Relaxed structures: P42/mnm MoO2(100) on Pnma Cr3C2(001)

8 cells of MoO2(100) on 7 of Cr3C2(001), with [001] along [100]; the film is strained by +0.4% and −0.6% in the plane and +0.0% along its normal. The learned potential PET-MAD placed the film on the substrate, for up to three pairs of terminations. DFT then relaxed up to 6 Å on each side of the interface, with the rest of the substrate held and the rest of the film rigid, and the same atoms of each slab alone.

The interface (56 C, 84 Cr, 40 Mo and 80 O atoms), relaxed in r2SCAN+rVV10:
260
Lattice="0 5.4321 0 -19.5285 0 0 0 0 38.4" pbc="T T F"
C -17.44 3.154 7.688
C -14.651 3.154 7.688
C -11.861 3.154 7.688
C -9.071 3.154 7.688
C -6.281 3.154 7.688
C -3.492 3.154 7.688
C -0.702 3.154 7.688
Cr -18.835 1.8 7.848
Cr -16.045 1.8 7.848
Cr -13.255 1.8 7.848
Cr -10.465 1.8 7.848
Cr -7.676 1.8 7.848
Cr -4.886 1.8 7.848
Cr -2.096 1.8 7.848
Cr -18.834 4.395 8.23
Cr -16.044 4.395 8.23
Cr -13.254 4.395 8.23
Cr -10.464 4.395 8.23
Cr -7.675 4.395 8.23
Cr -4.885 4.395 8.23
Cr -2.095 4.395 8.23
C -17.439 0.463 8.418
C -14.649 0.463 8.418
C -11.859 0.463 8.418
C -9.069 0.463 8.418
C -6.279 0.463 8.418
C -3.49 0.463 8.418
C -0.7 0.463 8.418
Cr -17.436 2.804 9.776
Cr -14.647 2.804 9.776
Cr -11.857 2.804 9.776
Cr -9.067 2.804 9.776
Cr -6.277 2.804 9.776
Cr -3.487 2.804 9.776
Cr -0.698 2.804 9.776
Cr -18.834 0.763 9.993
Cr -16.044 0.763 9.993
Cr -13.254 0.763 9.993
Cr -10.465 0.763 9.993
Cr -7.675 0.763 9.993
Cr -4.885 0.763 9.993
Cr -2.095 0.763 9.993
C -18.832 4.19 10.222
C -16.042 4.19 10.222
C -13.252 4.19 10.222
C -10.462 4.19 10.222
C -7.673 4.19 10.222
C -4.883 4.19 10.222
C -2.093 4.19 10.222
C -17.438 1.323 11.355
C -14.648 1.323 11.355
C -11.858 1.323 11.355
C -9.069 1.323 11.355
C -6.279 1.323 11.355
C -3.489 1.323 11.355
C -0.699 1.323 11.355
Cr -17.438 4.733 11.575
Cr -14.649 4.733 11.575
Cr -11.859 4.733 11.575
Cr -9.069 4.733 11.575
Cr -6.279 4.733 11.575
Cr -3.49 4.733 11.575
Cr -0.7 4.733 11.575
Cr -18.833 2.659 11.953
Cr -16.043 2.659 11.953
Cr -13.254 2.659 11.953
Cr -10.464 2.659 11.953
Cr -7.674 2.659 11.953
Cr -4.884 2.659 11.953
Cr -2.094 2.659 11.953
C -18.832 4.883 13.107
C -16.045 4.901 13.099
C -13.256 4.903 13.092
C -10.47 4.9 13.091
C -7.681 4.908 13.089
C -4.882 4.894 13.097
C -2.091 4.909 13.092
Cr -17.433 1.023 13.373
Cr -14.647 1.026 13.377
Cr -11.864 1.027 13.372
Cr -9.069 1.026 13.369
Cr -6.297 1.018 13.373
Cr -3.472 1.029 13.384
Cr -0.712 1.022 13.387
Cr -17.431 3.745 13.934
Cr -14.653 3.748 13.912
Cr -11.856 3.758 13.932
Cr -9.085 3.753 13.91
Cr -6.28 3.753 13.924
Cr -3.49 3.765 13.948
Cr -0.7 3.756 13.945
C -7.687 2.215 14.125
C -4.889 2.208 14.138
C -2.096 2.22 14.136
C -18.814 2.196 14.173
C -16.044 2.179 14.196
C -13.248 2.206 14.166
C -10.477 2.2 14.165
Cr -7.717 5.346 15.323
Cr -4.877 5.349 15.327
Cr -13.24 5.354 15.321
Cr -18.83 5.341 15.4
Cr -16.048 5.34 15.385
Cr -2.102 5.301 15.38
Cr -10.454 5.359 15.373
Cr -17.437 1.999 15.727
Cr -11.847 2.017 15.701
Cr -6.251 2.021 15.669
Cr -3.591 2.039 15.713
Cr -0.601 2.034 15.699
Cr -14.642 2.054 15.716
Cr -9.139 2.057 15.692
C -17.428 4.019 15.977
C -14.626 4.018 15.952
C -11.883 4.008 15.993
C -6.317 4.016 15.97
C -0.659 3.998 16.048
C -9.106 4.059 15.976
C -3.511 4.017 16.087
C -7.681 1.383 16.748
C -2.111 1.382 16.704
C -13.263 1.361 16.89
C -15.976 1.403 17.011
C -18.842 1.355 17.053
C -4.914 1.432 17.121
C -10.43 1.462 17.113
Cr -7.735 3.369 17.197
Cr -2.086 3.312 17.268
Cr -16.036 3.392 17.306
Cr -14.608 0.071 17.417
Cr -11.861 0.123 17.385
Cr -6.292 0.126 17.442
Cr -18.744 3.404 17.359
Cr -13.232 3.4 17.361
Cr -10.498 3.46 17.377
Cr -5.036 3.459 17.361
Cr -17.396 0.12 17.492
Cr -3.45 0.155 17.511
Cr -8.954 0.245 17.61
Cr -0.807 0.166 17.561
O -11.897 3.04 18.745
O -6.718 3.024 18.711
O -17.146 3.086 18.825
O -7.302 0.218 18.987
O -2.157 0.25 18.957
O -2.366 2.984 19.023
O -17.1 0.28 19.23
O -12.153 0.271 19.152
Mo -10.63 1.537 19.421
Mo -5.768 1.488 19.575
Mo -15.732 1.757 19.569
Mo -15.597 4.256 19.601
Mo -0.881 1.756 19.662
Mo -0.934 4.22 19.699
Mo -10.678 4.452 19.683
Mo -5.79 4.493 19.759
O -14.418 2.936 20.508
O -14.51 0.33 20.574
O -9.505 0.302 20.634
O -4.57 0.304 20.638
O -9.584 2.963 20.551
O -4.663 2.971 20.579
O -19.378 0.245 20.658
O -19.215 3.014 20.656
O -11.855 1.64 21.136
O -7.008 1.656 21.093
O -16.895 1.687 21.224
O -2.085 1.663 21.165
O -12.058 4.33 21.204
O -7.169 4.329 21.196
O -16.736 4.366 21.235
O -2.266 4.353 21.256
Mo -13.159 0.413 22
Mo -18.003 0.18 22.079
Mo -8.229 0.421 22.088
Mo -3.304 0.416 22.122
Mo -13.086 2.857 22.07
Mo -8.241 2.873 22.06
Mo -3.361 2.878 22.081
Mo -17.959 3.146 22.139
O -14.274 1.641 23.131
O -19.036 1.653 23.111
O -14.175 4.346 23.06
O -9.28 4.351 23.079
O -4.399 4.358 23.095
O -9.361 1.649 23.166
O -4.481 1.638 23.163
O -19.14 4.377 23.167
O -11.788 0.298 23.539
O -6.892 0.298 23.532
O -11.798 2.978 23.546
O -6.902 2.98 23.53
O -16.676 0.265 23.561
O -2.014 0.315 23.571
O -16.686 3.024 23.591
O -2.029 2.976 23.556
Mo -15.564 1.645 24.541
Mo -10.682 1.645 24.541
Mo -5.8 1.645 24.541
Mo -0.918 1.645 24.541
Mo -15.564 4.361 24.541
Mo -10.682 4.361 24.541
Mo -5.8 4.361 24.541
Mo -0.918 4.361 24.541
O -19.394 0.286 25.636
O -14.512 0.286 25.636
O -9.63 0.286 25.636
O -4.748 0.286 25.636
O -19.394 3.002 25.636
O -14.512 3.002 25.636
O -9.63 3.002 25.636
O -4.748 3.002 25.636
O -16.944 1.643 25.956
O -12.062 1.643 25.956
O -7.179 1.643 25.956
O -2.297 1.643 25.956
O -16.944 4.359 25.956
O -12.062 4.359 25.956
O -7.179 4.359 25.956
O -2.297 4.359 25.956
Mo -18.025 0.284 26.963
Mo -13.143 0.284 26.963
Mo -8.261 0.284 26.963
Mo -3.378 0.284 26.963
Mo -18.025 3 26.963
Mo -13.143 3 26.963
Mo -8.261 3 26.963
Mo -3.378 3 26.963
O -19.072 1.644 28.128
O -14.19 1.644 28.128
O -9.308 1.644 28.128
O -4.425 1.644 28.128
O -19.072 4.36 28.128
O -14.19 4.36 28.128
O -9.308 4.36 28.128
O -4.425 4.36 28.128
O -16.709 0.288 28.525
O -11.826 0.288 28.525
O -6.944 0.288 28.525
O -2.062 0.288 28.525
O -16.709 3.005 28.525
O -11.826 3.005 28.525
O -6.944 3.005 28.525
O -2.062 3.005 28.525
Mo -15.551 1.645 29.388
Mo -10.669 1.645 29.388
Mo -5.787 1.645 29.388
Mo -0.905 1.645 29.388
Mo -15.551 4.361 29.388
Mo -10.669 4.361 29.388
Mo -5.787 4.361 29.388
Mo -0.905 4.361 29.388
O -15.379 0.288 30.721
O -10.497 0.288 30.721
O -5.615 0.288 30.721
O -0.733 0.288 30.721
O -15.379 3.004 30.721
O -10.497 3.004 30.721
O -5.615 3.004 30.721
O -0.733 3.004 30.721

The strained slab of P42/mnm MoO2(100) alone (40 Mo and 80 O atoms), relaxed in r2SCAN+rVV10:
120
Lattice="0 5.4321 0 -19.5285 0 0 0 0 25.6" pbc="T T F"
O -15.942 0.253 6.701
O -11.058 0.264 6.702
O -6.178 0.322 6.702
O -1.283 0.311 6.7
O -15.931 3.039 6.699
O -11.047 3.027 6.7
O -6.166 2.968 6.699
O -1.294 2.981 6.702
Mo -15.598 1.647 7.977
Mo -10.687 1.646 7.997
Mo -5.833 4.36 7.977
Mo -0.923 4.362 7.997
Mo -5.876 1.646 8.072
Mo -1.018 1.645 8.054
Mo -15.641 4.361 8.072
Mo -10.782 4.361 8.054
O -9.471 0.245 8.722
O -19.232 0.33 8.72
O -14.355 0.295 8.721
O -4.59 0.28 8.722
O -19.235 2.962 8.722
O -14.352 2.997 8.72
O -9.468 3.045 8.72
O -4.587 3.01 8.72
O -16.855 1.646 9.309
O -11.98 1.645 9.292
O -7.09 4.362 9.309
O -2.215 4.361 9.293
O -7.24 1.646 9.355
O -2.353 1.645 9.37
O -17.005 4.361 9.354
O -12.117 4.362 9.369
Mo -8.285 0.149 10.401
Mo -3.402 0.149 10.399
Mo -18.048 0.426 10.401
Mo -13.167 0.425 10.399
Mo -18.049 2.865 10.401
Mo -13.166 2.865 10.399
Mo -8.284 3.143 10.401
Mo -3.402 3.141 10.4
O -9.351 1.646 11.327
O -4.472 1.645 11.332
O -19.116 4.361 11.326
O -14.235 4.361 11.332
O -19.216 1.645 11.423
O -14.331 1.646 11.418
O -9.451 4.361 11.423
O -4.567 4.362 11.418
O -16.73 0.302 11.79
O -11.847 0.316 11.789
O -6.965 0.273 11.789
O -2.083 0.259 11.789
O -16.73 2.989 11.79
O -11.848 2.974 11.789
O -6.967 3.018 11.791
O -2.082 3.033 11.787
Mo -15.64 1.645 12.834
Mo -10.758 1.645 12.834
Mo -5.875 1.645 12.834
Mo -0.993 1.645 12.834
Mo -15.64 4.362 12.834
Mo -10.758 4.362 12.834
Mo -5.875 4.362 12.834
Mo -0.993 4.362 12.834
O -19.47 0.287 13.93
O -14.587 0.287 13.93
O -9.705 0.287 13.93
O -4.823 0.287 13.93
O -19.47 3.003 13.93
O -14.587 3.003 13.93
O -9.705 3.003 13.93
O -4.823 3.003 13.93
O -17.019 1.643 14.25
O -12.137 1.643 14.25
O -7.255 1.643 14.25
O -2.373 1.643 14.25
O -17.019 4.359 14.25
O -12.137 4.359 14.25
O -7.255 4.359 14.25
O -2.373 4.359 14.25
Mo -18.1 0.285 15.257
Mo -13.218 0.285 15.257
Mo -8.336 0.285 15.257
Mo -3.454 0.285 15.257
Mo -18.1 3.001 15.257
Mo -13.218 3.001 15.257
Mo -8.336 3.001 15.257
Mo -3.454 3.001 15.257
O -19.147 1.645 16.422
O -14.265 1.645 16.422
O -9.383 1.645 16.422
O -4.501 1.645 16.422
O -19.147 4.361 16.422
O -14.265 4.361 16.422
O -9.383 4.361 16.422
O -4.501 4.361 16.422
O -16.784 0.289 16.819
O -11.902 0.289 16.819
O -7.02 0.289 16.819
O -2.138 0.289 16.819
O -16.784 3.005 16.819
O -11.902 3.005 16.819
O -7.02 3.005 16.819
O -2.138 3.005 16.819
Mo -15.627 1.645 17.682
Mo -10.745 1.645 17.682
Mo -5.863 1.645 17.682
Mo -0.98 1.645 17.682
Mo -15.627 4.361 17.682
Mo -10.745 4.361 17.682
Mo -5.863 4.361 17.682
Mo -0.98 4.361 17.682
O -15.454 0.288 19.015
O -10.572 0.288 19.015
O -5.69 0.288 19.015
O -0.808 0.288 19.015
O -15.454 3.005 19.015
O -10.572 3.005 19.015
O -5.69 3.005 19.015
O -0.808 3.005 19.015

The interface (56 C, 84 Cr, 40 Mo and 80 O atoms), relaxed in r2SCAN+rVV10:
260
Lattice="0 5.4321 0 -19.5285 0 0 0 0 38.4" pbc="T T F"
Cr -18.829 5.384 7.69
Cr -16.039 5.384 7.69
Cr -13.249 5.384 7.69
Cr -10.46 5.384 7.69
Cr -7.67 5.384 7.69
Cr -4.88 5.384 7.69
Cr -2.09 5.384 7.69
Cr -17.44 1.985 7.865
Cr -14.65 1.985 7.865
Cr -11.86 1.985 7.865
Cr -9.071 1.985 7.865
Cr -6.281 1.985 7.865
Cr -3.491 1.985 7.865
Cr -0.701 1.985 7.865
C -17.434 4.061 8.116
C -14.645 4.061 8.116
C -11.855 4.061 8.116
C -9.065 4.061 8.116
C -6.275 4.061 8.116
C -3.485 4.061 8.116
C -0.696 4.061 8.116
C -18.833 1.438 9.145
C -16.043 1.438 9.145
C -13.254 1.438 9.145
C -10.464 1.438 9.145
C -7.674 1.438 9.145
C -4.884 1.438 9.145
C -2.095 1.438 9.145
Cr -18.83 3.42 9.358
Cr -16.041 3.42 9.358
Cr -13.251 3.42 9.358
Cr -10.461 3.42 9.358
Cr -7.671 3.42 9.358
Cr -4.881 3.42 9.358
Cr -2.092 3.42 9.358
Cr -17.436 0.064 9.746
Cr -14.646 0.064 9.746
Cr -11.856 0.064 9.746
Cr -9.067 0.064 9.746
Cr -6.277 0.064 9.746
Cr -3.487 0.064 9.746
Cr -0.697 0.064 9.746
C -17.435 3.276 10.925
C -14.645 3.276 10.925
C -11.856 3.276 10.925
C -9.066 3.276 10.925
C -6.276 3.276 10.925
C -3.486 3.276 10.925
C -0.697 3.276 10.925
Cr -18.831 1.73 11.192
Cr -16.041 1.73 11.192
Cr -13.251 1.73 11.192
Cr -10.461 1.73 11.192
Cr -7.672 1.73 11.192
Cr -4.882 1.73 11.192
Cr -2.092 1.73 11.192
Cr -18.831 4.431 11.73
Cr -16.041 4.431 11.73
Cr -13.252 4.431 11.73
Cr -10.462 4.431 11.73
Cr -7.672 4.431 11.73
Cr -4.882 4.431 11.73
Cr -2.093 4.431 11.73
C -17.436 0.556 11.995
C -14.646 0.556 11.995
C -11.856 0.556 11.995
C -9.066 0.556 11.995
C -6.277 0.556 11.995
C -3.487 0.556 11.995
C -0.697 0.556 11.995
Cr -6.295 2.796 13.145
Cr -17.437 2.798 13.19
Cr -14.633 2.799 13.198
Cr -11.857 2.799 13.172
Cr -9.069 2.791 13.174
Cr -3.464 2.825 13.179
Cr -0.707 2.801 13.209
Cr -18.838 0.724 13.547
Cr -16.04 0.72 13.537
Cr -13.24 0.724 13.538
Cr -10.468 0.722 13.527
Cr -7.675 0.723 13.521
Cr -4.879 0.734 13.519
Cr -2.084 0.718 13.546
C -13.251 4.145 13.747
C -10.456 4.149 13.728
C -7.677 4.136 13.726
C -4.867 4.177 13.71
C -18.84 4.145 13.762
C -16.03 4.144 13.758
C -2.081 4.144 13.765
C -14.641 1.311 14.838
C -9.063 1.306 14.834
C -6.296 1.292 14.836
C -3.488 1.368 14.751
C -17.434 1.283 14.87
C -11.857 1.283 14.879
C -0.71 1.299 14.877
Cr -17.441 4.702 15.104
Cr -14.625 4.733 15.134
Cr -11.854 4.697 15.116
Cr -9.057 4.732 15.104
Cr -6.27 4.713 15.067
Cr -3.477 4.774 15.14
Cr -4.934 2.686 15.226
Cr -0.711 4.721 15.154
Cr -10.45 2.651 15.305
Cr -18.841 2.625 15.38
Cr -16.027 2.635 15.352
Cr -13.245 2.632 15.397
Cr -7.674 2.625 15.382
Cr -2.107 2.613 15.434
C -4.88 4.911 16.533
C -7.643 4.799 16.584
C -18.827 4.907 16.645
C -16.012 4.909 16.614
C -13.195 4.864 16.647
C -10.447 4.923 16.576
C -2.125 4.848 16.692
Cr -17.41 0.973 16.937
Cr -11.865 0.992 16.94
Cr -6.244 0.959 16.905
Cr -9.084 0.973 17.012
C -4.86 2.202 16.964
Cr -14.674 0.977 17.095
Cr -0.702 0.953 17.115
C -10.467 2.26 17.129
C -18.774 2.268 17.296
C -16.07 2.279 17.333
Cr -6.236 3.611 17.348
Cr -3.524 0.823 17.396
C -13.178 2.297 17.375
Cr -14.638 3.614 17.375
Cr -0.671 3.621 17.427
Cr -17.408 3.673 17.372
Cr -9.048 3.652 17.411
C -7.609 2.223 17.51
C -2.162 2.221 17.474
Cr -3.59 3.59 17.459
Cr -11.771 3.699 17.535
O -9.52 0.871 18.918
O -4.733 0.858 18.905
O -4.952 3.655 18.863
O -14.819 0.781 18.973
O -0.344 0.814 19.018
O -10.06 3.702 19.001
O -14.726 3.642 19.185
O -0.291 3.641 19.225
Mo -18.383 2.135 19.499
Mo -13.426 2.107 19.545
Mo -18.407 5.048 19.528
Mo -13.328 5.035 19.499
Mo -3.55 2.347 19.627
Mo -8.499 2.444 19.579
Mo -3.612 4.866 19.744
Mo -8.628 4.876 19.83
O -17.143 0.83 20.501
O -12.155 0.882 20.532
O -7.377 0.928 20.488
O -17.213 3.614 20.55
O -2.493 0.894 20.623
O -12.328 3.513 20.599
O -7.319 3.618 20.627
O -2.424 3.589 20.692
O -9.707 2.227 21.143
O -4.819 2.251 21.102
O -19.397 2.176 21.195
O -14.714 2.181 21.193
O -9.866 4.896 21.249
O -14.514 4.954 21.198
O -4.981 4.95 21.173
O -0.033 4.947 21.305
Mo -15.82 0.727 22.028
Mo -6.063 1.006 22.038
Mo -15.862 3.693 21.96
Mo -10.943 0.993 22.086
Mo -1.151 0.975 22.09
Mo -11.007 3.427 22.055
Mo -1.105 3.443 22.119
Mo -6.021 3.455 22.103
O -16.882 2.211 23.043
O -12.104 2.187 23.142
O -7.196 2.221 23.137
O -16.989 4.922 23.095
O -12.001 4.93 23.075
O -2.21 4.929 23.099
O -7.111 4.954 23.055
O -2.297 2.219 23.154
O -14.526 0.826 23.549
O -9.621 0.872 23.536
O -4.73 0.88 23.506
O -9.631 3.55 23.532
O -14.501 3.593 23.528
O -4.725 3.558 23.54
O -19.398 0.886 23.58
O -19.38 3.546 23.579
Mo -18.275 2.213 24.523
Mo -13.393 2.213 24.523
Mo -8.511 2.213 24.523
Mo -3.629 2.213 24.523
Mo -18.275 4.929 24.523
Mo -13.393 4.929 24.523
Mo -8.511 4.929 24.523
Mo -3.629 4.929 24.523
O -17.223 0.854 25.619
O -12.341 0.854 25.619
O -7.458 0.854 25.619
O -2.576 0.854 25.619
O -17.223 3.57 25.619
O -12.341 3.57 25.619
O -7.458 3.57 25.619
O -2.576 3.57 25.619
O -14.772 2.211 25.939
O -9.89 2.211 25.939
O -5.008 2.211 25.939
O -0.126 2.211 25.939
O -14.772 4.927 25.939
O -9.89 4.927 25.939
O -5.008 4.927 25.939
O -0.126 4.927 25.939
Mo -15.853 0.852 26.946
Mo -10.971 0.852 26.946
Mo -6.089 0.852 26.946
Mo -1.207 0.852 26.946
Mo -15.853 3.568 26.946
Mo -10.971 3.568 26.946
Mo -6.089 3.568 26.946
Mo -1.207 3.568 26.946
O -16.9 2.212 28.111
O -12.018 2.212 28.111
O -7.136 2.212 28.111
O -2.254 2.212 28.111
O -16.9 4.928 28.111
O -12.018 4.928 28.111
O -7.136 4.928 28.111
O -2.254 4.928 28.111
O -19.419 0.857 28.508
O -14.537 0.857 28.508
O -9.655 0.857 28.508
O -4.773 0.857 28.508
O -19.419 3.573 28.508
O -14.537 3.573 28.508
O -9.655 3.573 28.508
O -4.773 3.573 28.508
Mo -18.262 2.212 29.371
Mo -13.38 2.212 29.371
Mo -8.498 2.212 29.371
Mo -3.616 2.212 29.371
Mo -18.262 4.928 29.371
Mo -13.38 4.928 29.371
Mo -8.498 4.928 29.371
Mo -3.616 4.928 29.371
O -18.09 0.856 30.704
O -13.207 0.856 30.704
O -8.325 0.856 30.704
O -3.443 0.856 30.704
O -18.09 3.572 30.704
O -13.207 3.572 30.704
O -8.325 3.572 30.704
O -3.443 3.572 30.704
